Relaxed structures from a DFT study of H at the (11-23)[1-100] symmetric tilt grain boundary in hcp Ru

They can include metastable forms and reference structures, such as a clean host or a free molecule. Learned potentials proposed many of the starting structures, and made any amorphous part.

A slab (1 H and 155 Ru atoms, net moment 0.7 μB), relaxed in r2SCAN with the first 21 atoms held:
156
Lattice="7.0255 -5.8839 0 7.0255 5.8839 0 0 0 37.92" pbc="T T F"
Ru 7.97 -4.627 17.519
Ru 5.629 1.257 17.519
Ru 10.313 1.257 17.519
Ru 7.13 -2.144 17.993
Ru 4.789 3.74 17.993
Ru 9.473 3.74 17.993
Ru 3.472 0.247 18.628
Ru 8.156 0.247 18.628
Ru 12.84 0.247 18.628
Ru 4.683 -3.158 19.201
Ru 9.366 -3.158 19.201
Ru 7.024 2.726 19.201
Ru 1.205 0.25 19.782
Ru 5.889 0.25 19.782
Ru 10.573 0.25 19.782
Ru 6.915 -2.14 20.409
Ru 4.573 3.744 20.409
Ru 9.257 3.744 20.409
Ru 6.074 -4.626 20.891
Ru 3.732 1.258 20.891
Ru 8.415 1.258 20.891
Ru 7.197 -2.757 6.491
Ru 4.855 3.127 6.491
Ru 9.539 3.127 6.491
Ru 3.278 -0.302 6.942
Ru 7.962 -0.302 6.942
Ru 12.645 -0.302 6.942
Ru 4.871 -3.677 7.36
Ru 9.555 -3.678 7.36
Ru 7.213 2.206 7.36
Ru 5.604 -1.213 7.78
Ru 10.288 -1.213 7.78
Ru 7.946 4.671 7.78
Ru 7.22 -4.616 8.256
Ru 4.878 1.268 8.256
Ru 9.562 1.268 8.256
Ru 3.307 -2.156 8.79
Ru 7.991 -2.156 8.791
Ru 5.649 3.727 8.79
Ru 2.5 0.327 9.254
Ru 7.184 0.327 9.254
Ru 11.867 0.327 9.254
Ru 5.635 -3.075 9.742
Ru 10.319 -3.075 9.742
Ru 7.977 2.809 9.742
Ru 4.867 -0.603 10.242
Ru 9.55 -0.603 10.242
Ru 7.209 5.281 10.242
Ru 7.973 -4.014 10.745
Ru 5.631 1.87 10.745
Ru 10.315 1.87 10.745
Ru 2.511 -1.544 11.229
Ru 7.195 -1.544 11.229
Ru 11.878 -1.544 11.229
Ru 3.299 0.928 11.701
Ru 7.982 0.928 11.701
Ru 12.666 0.928 11.701
Ru 4.856 -2.476 12.198
Ru 9.539 -2.476 12.198
Ru 7.198 3.408 12.199
Ru 0.956 0.013 12.697
Ru 5.64 0.013 12.697
Ru 10.324 0.013 12.697
Ru 7.192 -3.4 13.188
Ru 4.851 2.484 13.188
Ru 9.534 2.484 13.188
Ru 3.294 -0.926 13.671
Ru 7.978 -0.926 13.671
Ru 12.661 -0.926 13.671
Ru 2.52 1.545 14.162
Ru 7.204 1.546 14.162
Ru 11.887 1.545 14.162
Ru 5.639 -1.873 14.659
Ru 10.322 -1.873 14.659
Ru 7.981 4.011 14.659
Ru 7.189 -5.273 15.127
Ru 4.847 0.611 15.127
Ru 9.531 0.611 15.127
Ru 7.988 -2.779 15.607
Ru 5.646 3.105 15.607
Ru 10.33 3.104 15.607
Ru 2.513 -0.327 16.122
Ru 7.196 -0.327 16.122
Ru 11.88 -0.327 16.122
Ru 5.647 -3.753 16.641
Ru 3.305 2.131 16.642
Ru 7.989 2.131 16.642
Ru 4.848 -1.286 17.17
Ru 9.532 -1.285 17.17
Ru 7.19 4.598 17.17
Ru 4.513 -1.283 21.235
Ru 9.198 -1.284 21.237
Ru 6.855 4.6 21.234
Ru 8.397 -3.749 21.763
Ru 6.055 2.133 21.766
Ru 10.739 2.133 21.764
Ru 2.164 -0.324 22.286
Ru 6.849 -0.325 22.285
Ru 11.533 -0.326 22.284
Ru 6.06 -2.782 22.802
Ru 3.72 3.105 22.799
Ru 8.401 3.105 22.796
Ru 6.857 -5.269 23.283
Ru 4.515 0.609 23.286
Ru 9.197 0.61 23.282
Ru 3.723 -1.867 23.747
Ru 8.409 -1.87 23.748
Ru 6.065 4.017 23.745
Ru 2.162 1.549 24.237
Ru 6.845 1.551 24.238
Ru 11.527 1.555 24.237
Ru 1.384 -0.916 24.73
Ru 6.068 -0.914 24.735
Ru 10.753 -0.915 24.726
Ru 6.851 -3.386 25.222
Ru 4.511 2.481 25.226
Ru 9.196 2.489 25.216
Ru 3.725 0.002 25.724
Ru 8.405 0.006 25.717
Ru 13.09 0.005 25.722
Ru 4.511 -2.48 26.208
Ru 9.191 -2.477 26.205
Ru 6.849 3.409 26.207
Ru 1.385 0.931 26.683
Ru 6.067 0.933 26.698
Ru 10.749 0.935 26.682
Ru 2.158 -1.545 27.18
Ru 6.843 -1.528 27.198
Ru 11.526 -1.529 27.167
Ru 6.077 -3.987 27.688
Ru 3.737 1.877 27.671
Ru 8.408 1.873 27.67
Ru 4.514 -0.603 28.191
Ru 9.193 -0.604 28.163
Ru 6.849 5.296 28.165
Ru 3.713 -3.076 28.649
Ru 8.394 -3.078 28.663
Ru 6.062 2.81 28.655
Ru 2.171 0.332 29.115
Ru 11.549 0.311 29.112
Ru 6.83 0.354 29.165
Ru 6.109 -2.134 29.688
Ru 10.751 -2.132 29.664
Ru 8.438 3.74 29.661
Ru 6.818 -4.627 30.137
Ru 4.492 1.29 30.062
Ru 9.166 1.257 30.116
Ru 3.686 -1.219 30.545
Ru 8.472 -1.209 30.503
Ru 6.069 4.677 30.541
Ru 4.478 -3.739 30.973
Ru 9.172 -3.721 30.977
Ru 6.86 2.195 30.955
H 5.136 -2.051 31.384
Ru 1.382 -0.256 31.423
Ru 10.772 -0.269 31.426

A slab (1 H and 155 Ru atoms, net moment 1.8 μB), relaxed in r2SCAN with the first 21 atoms held:
156
Lattice="7.0255 -5.8839 0 7.0255 5.8839 0 0 0 37.92" pbc="T T F"
Ru 7.97 -4.627 17.519
Ru 5.629 1.257 17.519
Ru 10.313 1.257 17.519
Ru 7.13 -2.144 17.993
Ru 4.789 3.74 17.993
Ru 9.473 3.74 17.993
Ru 3.472 0.247 18.628
Ru 8.156 0.247 18.628
Ru 12.84 0.247 18.628
Ru 4.683 -3.158 19.201
Ru 9.366 -3.158 19.201
Ru 7.024 2.726 19.201
Ru 1.205 0.25 19.782
Ru 5.889 0.25 19.782
Ru 10.573 0.25 19.782
Ru 6.915 -2.14 20.409
Ru 4.573 3.744 20.409
Ru 9.257 3.744 20.409
Ru 6.074 -4.626 20.891
Ru 3.732 1.258 20.891
Ru 8.415 1.258 20.891
Ru 7.197 -2.757 6.491
Ru 4.855 3.127 6.491
Ru 9.539 3.127 6.491
Ru 3.278 -0.302 6.942
Ru 7.962 -0.302 6.942
Ru 12.645 -0.302 6.942
Ru 4.871 -3.678 7.36
Ru 9.555 -3.678 7.36
Ru 7.213 2.206 7.36
Ru 5.604 -1.213 7.78
Ru 10.288 -1.213 7.78
Ru 7.946 4.671 7.78
Ru 7.22 -4.616 8.256
Ru 4.878 1.268 8.256
Ru 9.562 1.268 8.256
Ru 3.307 -2.156 8.79
Ru 7.991 -2.156 8.791
Ru 5.649 3.727 8.79
Ru 2.5 0.327 9.254
Ru 7.184 0.327 9.254
Ru 11.868 0.327 9.254
Ru 5.635 -3.075 9.742
Ru 10.319 -3.075 9.742
Ru 7.977 2.809 9.742
Ru 4.867 -0.603 10.242
Ru 9.55 -0.603 10.242
Ru 7.209 5.281 10.242
Ru 7.973 -4.014 10.745
Ru 5.631 1.87 10.745
Ru 10.315 1.87 10.745
Ru 2.511 -1.544 11.229
Ru 7.195 -1.544 11.229
Ru 11.878 -1.544 11.229
Ru 3.299 0.928 11.701
Ru 7.982 0.928 11.701
Ru 12.666 0.928 11.701
Ru 4.856 -2.476 12.198
Ru 9.539 -2.476 12.198
Ru 7.198 3.408 12.199
Ru 0.956 0.012 12.697
Ru 5.64 0.013 12.697
Ru 10.324 0.012 12.697
Ru 7.192 -3.4 13.188
Ru 4.851 2.484 13.188
Ru 9.534 2.484 13.188
Ru 3.294 -0.926 13.671
Ru 7.978 -0.926 13.671
Ru 12.661 -0.926 13.671
Ru 2.52 1.545 14.162
Ru 7.204 1.545 14.162
Ru 11.888 1.545 14.162
Ru 5.639 -1.873 14.659
Ru 10.322 -1.873 14.659
Ru 7.981 4.011 14.659
Ru 7.189 -5.273 15.127
Ru 4.847 0.611 15.127
Ru 9.531 0.611 15.127
Ru 7.988 -2.779 15.607
Ru 5.646 3.105 15.607
Ru 10.33 3.104 15.607
Ru 2.513 -0.327 16.122
Ru 7.197 -0.327 16.122
Ru 11.88 -0.327 16.122
Ru 5.648 -3.753 16.641
Ru 3.305 2.131 16.642
Ru 7.989 2.131 16.642
Ru 4.848 -1.286 17.17
Ru 9.532 -1.285 17.171
Ru 7.19 4.598 17.17
Ru 4.514 -1.284 21.236
Ru 9.198 -1.283 21.237
Ru 6.855 4.6 21.233
Ru 8.397 -3.749 21.763
Ru 6.055 2.134 21.766
Ru 10.739 2.134 21.764
Ru 2.164 -0.323 22.286
Ru 6.85 -0.325 22.286
Ru 11.533 -0.325 22.284
Ru 6.06 -2.782 22.8
Ru 3.72 3.105 22.798
Ru 8.401 3.105 22.797
Ru 6.857 -5.268 23.284
Ru 4.515 0.609 23.286
Ru 9.198 0.611 23.281
Ru 3.723 -1.867 23.746
Ru 8.41 -1.869 23.746
Ru 6.066 4.019 23.745
Ru 2.162 1.549 24.239
Ru 6.844 1.553 24.239
Ru 11.528 1.555 24.238
Ru 1.383 -0.914 24.731
Ru 6.069 -0.915 24.736
Ru 10.754 -0.914 24.728
Ru 6.851 -3.388 25.22
Ru 4.514 2.483 25.221
Ru 9.196 2.492 25.217
Ru 3.725 0.004 25.725
Ru 8.406 0.009 25.717
Ru 13.09 0.004 25.725
Ru 4.513 -2.477 26.203
Ru 9.192 -2.473 26.202
Ru 6.85 3.41 26.21
Ru 1.388 0.933 26.689
Ru 6.064 0.934 26.697
Ru 10.751 0.934 26.681
Ru 2.156 -1.539 27.18
Ru 6.845 -1.529 27.189
Ru 11.527 -1.53 27.177
Ru 6.08 -3.989 27.69
Ru 3.735 1.889 27.661
Ru 8.405 1.876 27.667
Ru 4.513 -0.592 28.2
Ru 9.192 -0.6 28.167
Ru 6.852 5.288 28.171
Ru 3.709 -3.073 28.631
Ru 8.398 -3.082 28.661
Ru 6.061 2.795 28.66
Ru 2.187 0.347 29.124
Ru 11.549 0.318 29.127
Ru 6.828 0.339 29.165
Ru 6.103 -2.143 29.659
Ru 10.75 -2.123 29.657
Ru 8.45 3.748 29.669
Ru 6.818 -4.615 30.147
Ru 4.503 1.279 30.117
Ru 9.169 1.273 30.119
Ru 3.695 -1.258 30.545
Ru 8.464 -1.206 30.506
Ru 6.083 4.669 30.528
Ru 4.478 -3.688 30.935
Ru 6.862 2.156 30.95
Ru 9.162 -3.708 30.977
Ru 1.379 -0.264 31.429
Ru 10.759 -0.268 31.431
H 5.289 1.663 31.69

A slab (1 H and 156 Ru atoms, net moment 1.8 μB), relaxed in r2SCAN with the first 21 atoms held:
157
Lattice="7.0255 -5.8839 0 7.0255 5.8839 0 0 0 37.92" pbc="T T F"
Ru 7.97 -4.627 17.519
Ru 5.629 1.257 17.519
Ru 10.313 1.257 17.519
Ru 7.13 -2.144 17.993
Ru 4.789 3.74 17.993
Ru 9.473 3.74 17.993
Ru 3.472 0.247 18.628
Ru 8.156 0.247 18.628
Ru 12.84 0.247 18.628
Ru 4.683 -3.158 19.201
Ru 9.366 -3.158 19.201
Ru 7.024 2.726 19.201
Ru 1.205 0.25 19.782
Ru 5.889 0.25 19.782
Ru 10.573 0.25 19.782
Ru 6.915 -2.14 20.409
Ru 4.573 3.744 20.409
Ru 9.257 3.744 20.409
Ru 6.074 -4.626 20.891
Ru 3.732 1.258 20.891
Ru 8.415 1.258 20.891
Ru 7.197 -2.756 6.491
Ru 4.855 3.127 6.491
Ru 9.539 3.127 6.491
Ru 3.278 -0.302 6.942
Ru 7.962 -0.302 6.942
Ru 12.645 -0.302 6.942
Ru 4.871 -3.677 7.36
Ru 9.555 -3.677 7.36
Ru 7.213 2.206 7.36
Ru 5.604 -1.213 7.78
Ru 10.288 -1.213 7.78
Ru 7.946 4.671 7.78
Ru 7.22 -4.615 8.256
Ru 4.878 1.268 8.256
Ru 9.562 1.268 8.256
Ru 3.307 -2.156 8.79
Ru 7.991 -2.156 8.79
Ru 5.649 3.728 8.79
Ru 2.5 0.327 9.254
Ru 7.184 0.327 9.254
Ru 11.867 0.327 9.254
Ru 5.635 -3.074 9.742
Ru 10.319 -3.074 9.742
Ru 7.977 2.809 9.742
Ru 4.867 -0.603 10.242
Ru 9.55 -0.603 10.242
Ru 7.209 5.281 10.242
Ru 7.973 -4.013 10.745
Ru 5.631 1.87 10.745
Ru 10.315 1.87 10.745
Ru 2.511 -1.544 11.229
Ru 7.195 -1.544 11.229
Ru 11.878 -1.544 11.229
Ru 3.299 0.928 11.701
Ru 7.982 0.928 11.701
Ru 12.666 0.929 11.701
Ru 4.856 -2.475 12.198
Ru 9.539 -2.475 12.198
Ru 7.197 3.409 12.198
Ru 0.956 0.013 12.697
Ru 5.64 0.013 12.697
Ru 10.324 0.012 12.697
Ru 7.192 -3.4 13.188
Ru 4.851 2.484 13.188
Ru 9.534 2.484 13.188
Ru 3.294 -0.925 13.671
Ru 7.978 -0.925 13.671
Ru 12.661 -0.925 13.671
Ru 2.52 1.545 14.162
Ru 7.204 1.546 14.162
Ru 11.887 1.546 14.162
Ru 5.639 -1.873 14.659
Ru 10.322 -1.873 14.659
Ru 7.981 4.011 14.659
Ru 7.189 -5.273 15.127
Ru 4.847 0.611 15.127
Ru 9.531 0.611 15.127
Ru 7.988 -2.779 15.607
Ru 5.646 3.105 15.607
Ru 10.33 3.105 15.607
Ru 2.513 -0.327 16.122
Ru 7.197 -0.327 16.122
Ru 11.88 -0.327 16.122
Ru 5.647 -3.752 16.641
Ru 3.305 2.131 16.641
Ru 7.989 2.131 16.642
Ru 4.848 -1.286 17.17
Ru 9.532 -1.286 17.17
Ru 7.19 4.598 17.17
Ru 4.513 -1.284 21.235
Ru 9.197 -1.284 21.235
Ru 6.855 4.6 21.235
Ru 8.396 -3.751 21.765
Ru 6.054 2.133 21.764
Ru 10.738 2.132 21.765
Ru 2.165 -0.325 22.285
Ru 6.848 -0.325 22.285
Ru 11.531 -0.324 22.284
Ru 6.059 -2.779 22.798
Ru 3.717 3.104 22.797
Ru 8.402 3.106 22.797
Ru 6.856 -5.274 23.285
Ru 4.514 0.61 23.284
Ru 9.197 0.61 23.283
Ru 3.723 -1.868 23.749
Ru 8.406 -1.869 23.748
Ru 6.065 4.017 23.745
Ru 2.159 1.55 24.239
Ru 6.843 1.551 24.238
Ru 11.526 1.551 24.239
Ru 1.383 -0.918 24.733
Ru 6.067 -0.918 24.731
Ru 10.75 -0.916 24.73
Ru 6.851 -3.393 25.219
Ru 4.508 2.495 25.217
Ru 9.194 2.493 25.219
Ru 3.722 0.006 25.718
Ru 8.406 0.007 25.717
Ru 13.089 0.007 25.717
Ru 4.508 -2.479 26.214
Ru 9.193 -2.478 26.214
Ru 6.851 3.407 26.213
Ru 1.38 0.932 26.692
Ru 6.063 0.932 26.683
Ru 10.747 0.932 26.687
Ru 2.157 -1.534 27.18
Ru 6.84 -1.535 27.18
Ru 11.525 -1.538 27.173
Ru 6.075 -4.004 27.675
Ru 3.733 1.873 27.679
Ru 8.418 1.876 27.676
Ru 4.505 -0.588 28.161
Ru 9.189 -0.595 28.169
Ru 6.844 5.288 28.173
Ru 3.718 -3.068 28.668
Ru 8.391 -3.075 28.66
Ru 6.053 2.812 28.661
Ru 2.179 0.32 29.137
Ru 6.859 0.334 29.106
Ru 11.537 0.328 29.13
Ru 6.089 -2.134 29.659
Ru 10.774 -2.138 29.656
Ru 8.432 3.751 29.661
Ru 6.817 -4.616 30.136
Ru 4.474 1.277 30.127
Ru 9.157 1.271 30.135
Ru 3.72 -1.212 30.583
Ru 8.406 -1.183 30.561
Ru 6.079 4.688 30.559
Ru 4.498 -3.741 30.974
Ru 9.161 -3.685 30.972
Ru 6.84 2.17 30.971
Ru 1.364 -0.268 31.438
Ru 6.104 -0.254 31.446
Ru 10.737 -0.298 31.427
H 4.56 -1.08 32.103
